Relaxed structures: Nb(110) on MgF2(110) (rutile structure)

The metal film is strained to fit the substrate, and the learned potential PET-MAD placed it. DFT then relaxed the substrate's upper half and the film's two nearest planes, with the rest of the film rigid.

The substrate's slab alone (36 F and 18 Mg atoms), relaxed in r2SCAN+rVV10:
54
Lattice="-6.5114 0 0 0 -9.1146 0 0 0 29.3556" pbc="T T F"
F -3.255 -6.081 5.5
F -3.255 -3.042 5.5
F -3.255 -0.004 5.5
Mg -3.253 -7.6 6.635
Mg -3.253 -4.561 6.635
Mg -3.253 -1.523 6.635
F -5.281 -7.599 6.673
F -1.224 -7.599 6.669
F -5.281 -4.56 6.673
F -1.224 -4.56 6.669
F -5.281 -1.522 6.673
F -1.224 -1.522 6.669
Mg -6.509 -6.079 6.85
Mg -6.509 -3.041 6.85
Mg -6.509 -0.003 6.85
F -3.253 -6.079 8.052
F -3.253 -3.04 8.052
F -3.253 -0.002 8.052
F -6.511 -6.077 8.767
F -6.511 -3.039 8.767
F -6.511 0 8.767
F -4.54 -7.596 10.04
F -1.971 -7.596 10.04
Mg 0 -7.596 10.04
Mg -3.256 -6.076 10.04
F -4.54 -4.557 10.04
F -1.971 -4.557 10.04
Mg 0 -4.557 10.04
Mg -3.256 -3.038 10.04
F -4.54 -1.519 10.04
F -1.971 -1.519 10.04
Mg 0 -1.519 10.04
Mg -3.256 0 10.04
F 0 -6.077 11.314
F 0 -3.039 11.314
F 0 0 11.314
F -3.253 -6.079 12.028
F -3.253 -3.04 12.028
F -3.253 -0.002 12.028
Mg -6.507 -6.079 13.231
Mg -6.507 -3.041 13.231
Mg -6.507 -0.003 13.231
F -5.28 -7.599 13.408
Mg -3.252 -7.6 13.445
F -1.223 -7.598 13.411
F -5.28 -4.56 13.408
Mg -3.252 -4.561 13.445
F -1.223 -4.56 13.411
F -5.28 -1.522 13.408
Mg -3.252 -1.523 13.445
F -1.223 -1.522 13.411
F -3.253 -6.081 14.579
F -3.253 -3.043 14.579
F -3.253 -0.004 14.579

The strained film alone (32 Nb atoms), relaxed in r2SCAN+rVV10:
32
Lattice="-6.5114 0 0 0 -9.1146 0 0 0 29.3556" pbc="T T F"
Nb -5.31 -6.86 16.828
Nb -2.054 -6.86 16.828
Nb -3.682 -4.581 16.828
Nb -0.426 -4.581 16.828
Nb -5.31 -2.302 16.828
Nb -2.054 -2.302 16.828
Nb -3.682 -0.024 16.828
Nb -0.426 -0.024 16.828
Nb -3.684 -6.86 19.125
Nb -0.428 -6.86 19.125
Nb -5.312 -4.582 19.125
Nb -2.056 -4.582 19.125
Nb -3.684 -2.303 19.125
Nb -0.428 -2.303 19.125
Nb -5.312 -0.024 19.125
Nb -2.056 -0.025 19.125
Nb -5.312 -6.861 21.499
Nb -2.057 -6.861 21.499
Nb -3.684 -4.582 21.499
Nb -0.429 -4.582 21.499
Nb -5.312 -2.304 21.499
Nb -2.057 -2.304 21.499
Nb -3.684 -0.025 21.499
Nb -0.429 -0.025 21.499
Nb -3.684 -6.861 23.829
Nb -0.429 -6.861 23.829
Nb -5.312 -4.582 23.829
Nb -2.057 -4.582 23.829
Nb -3.684 -2.304 23.829
Nb -0.429 -2.304 23.829
Nb -5.312 -0.025 23.829
Nb -2.057 -0.025 23.829
